Relaxed surfaces of Pt4SeS3 (I-42m)

Miller indices refer to the conventional cell with roughly a = 5.0 Å, c = 12.4 Å. A slab's termination, or an adsorbate's site, needn't be the most stable one. Unless it was free, the lattice is the bulk crystal's, which may come from another functional.

A (112) slab (16 Pt, 12 S and 4 Se atoms), relaxed in r2SCAN with the first 16 atoms held:
32
Lattice="7.0754 0 0 0 7.1367 0 0 0 24.9868" pbc="T T F"
S 3.538 0.915 10.182
S 0 0.961 10.209
Pt 1.803 2.257 10.948
Pt 5.272 2.257 10.948
Pt 0 5.896 10.949
Pt 3.538 5.862 11.009
Se 0 3.629 11.732
S 3.538 3.629 11.732
S 0 6.298 13.255
S 3.538 6.344 13.281
Pt 1.734 0.503 14.021
Pt 5.341 0.503 14.021
Pt 3.538 4.143 14.022
Pt 0 4.108 14.082
S 0 1.876 14.804
Se 3.538 1.876 14.804
S 0 2.605 7.22
S 3.538 2.708 7.191
Pt 0 0.518 8.031
Pt 3.538 0.63 7.986
Pt 1.735 3.949 7.981
Pt 5.34 3.949 7.981
Se 3.538 5.404 8.63
S 0 5.355 8.661
S 3.538 4.596 16.324
S 0 4.666 16.352
Pt 0 2.398 16.965
Pt 1.796 6.005 16.984
Pt 5.279 6.005 16.984
Pt 3.538 2.326 17.08
S 3.538 0.18 17.786
Se 0 0.228 17.905

A (100) slab (20 Pt, 15 S and 5 Se atoms), relaxed in r2SCAN:
40
Lattice="5.003 0 0 0 12.3963 0 0 0 26.7763" pbc="T T F"
S 4.749 9.276 8.217
Se 0.207 12.33 8.204
Pt 1.585 4.852 8.34
S 4.791 6.14 8.293
Pt 1.615 10.445 8.304
S 0.164 3.141 8.409
Pt 0.926 7.749 9.504
Pt 3.82 10.871 9.637
Pt 1.262 1.565 9.663
Pt 3.804 4.547 9.715
S 2.447 9.261 10.792
S 2.563 0.023 10.901
Se 2.356 6.203 10.86
S 2.461 3.087 11.002
Pt 3.691 7.773 12.079
Pt 1.29 10.817 12.062
Pt 3.718 1.578 12.191
Pt 1.139 4.612 12.208
S 4.964 9.319 13.284
Se 0.063 0 13.388
S 4.877 6.198 13.388
S 4.964 3.078 13.492
Pt 1.139 7.784 14.569
Pt 3.718 10.819 14.585
Pt 1.29 1.579 14.715
Pt 3.691 4.623 14.697
S 2.461 9.309 15.775
Se 2.356 6.193 15.917
S 2.563 12.374 15.875
S 2.447 3.135 15.984
Pt 3.82 1.525 17.139
Pt 3.804 7.85 17.061
Pt 1.262 10.832 17.113
Pt 0.926 4.648 17.272
Pt 1.585 7.544 18.436
S 0.164 9.255 18.367
Pt 1.615 1.952 18.472
S 4.791 6.256 18.483
Se 0.207 0.066 18.572
S 4.749 3.12 18.56

A (114) slab (20 Pt, 15 S and 5 Se atoms), relaxed in r2SCAN with the first 16 atoms held:
40
Lattice="7.0754 0 0 3.5377 9.4063 0 0 0 24.7066" pbc="T T F"
Pt 1.803 0.382 10.603
Pt 5.272 0.382 10.603
S 3.538 1.423 11.792
Se 7.075 1.423 11.792
Pt 3.538 3.769 11.839
Pt 7.075 3.821 11.793
S 3.538 6.109 11.772
S 7.075 6.144 11.812
Pt 5.272 7.127 12.934
Pt 8.879 7.127 12.934
Pt 3.538 1.16 14.124
S 7.075 3.448 14.103
S 3.538 3.483 14.144
S 3.538 8.168 14.123
Se 7.075 8.168 14.123
Pt 7.075 1.108 14.17
Se 6.442 6.691 7.095
S 3.509 1.941 7.231
S 7.092 1.92 7.188
S 4.096 6.788 7.197
Pt 3.837 9.105 7.343
Pt 6.773 9.118 7.343
Pt 1.727 2.983 8.34
Pt 5.333 2.87 8.375
S 7.037 4.045 9.461
Se 3.563 4.068 9.452
Pt 6.905 6.401 9.491
Pt 3.717 6.492 9.488
S 7.051 8.692 9.513
S 3.563 8.775 9.535
Pt 1.749 4.323 15.364
Pt 5.327 4.323 15.362
Pt 3.543 7.805 16.314
Pt 2.206 1.634 16.423
Pt 4.885 1.636 16.42
Pt 7.076 7.481 16.429
S 7.083 0.794 16.521
S 7.075 5.206 16.598
Se 3.539 5.42 16.661
S 3.548 0.134 17.322

A (102) slab (24 Pt, 18 S and 6 Se atoms), relaxed in r2SCAN:
48
Lattice="5.003 0 0 0 15.9308 0 0 0 24.0297" pbc="T T F"
Se 2.454 3.132 7.087
S 0.105 7.16 7.243
S 2.421 11.132 7.24
S 0.095 15.049 7.235
Pt 1.397 1.029 7.542
Pt 1.087 5.141 7.505
Pt 1.47 9.065 7.459
Pt 1.075 13.036 7.56
Pt 3.849 3.709 9.014
Pt 3.657 7.632 9.017
Pt 3.791 11.724 9.042
Pt 3.696 15.653 8.994
S 4.964 1.671 9.124
S 2.554 5.603 9.106
Se 4.954 9.629 9.128
S 2.522 13.635 9.149
S 4.979 4.111 11.042
Pt 1.34 6.013 11.044
S 2.486 8.065 11.039
S 0.022 12.04 11.038
Se 2.485 0.126 11.056
Pt 1.126 2.098 11.1
Pt 1.211 10.029 11.128
Pt 1.298 13.974 11.103
Pt 3.627 4.515 12.93
Pt 3.8 8.57 12.927
Pt 3.712 12.515 12.902
Pt 3.842 0.601 12.986
S 2.477 2.502 12.987
Se 4.987 6.487 12.974
S 2.523 10.504 12.992
S 4.988 14.478 12.99
S 0.052 1.01 14.924
S 2.463 4.942 14.906
S 0.02 8.909 14.881
Se 2.452 12.915 14.902
Pt 1.348 2.904 15.016
Pt 1.195 6.891 15.035
Pt 1.289 10.819 14.988
Pt 1.156 14.912 15.012
Pt 3.589 1.472 16.524
Pt 3.898 5.584 16.488
Pt 3.576 9.508 16.469
Pt 3.972 13.479 16.571
S 2.597 7.495 16.794
S 4.922 11.412 16.79
S 2.606 15.384 16.787
Se 4.955 3.481 16.942
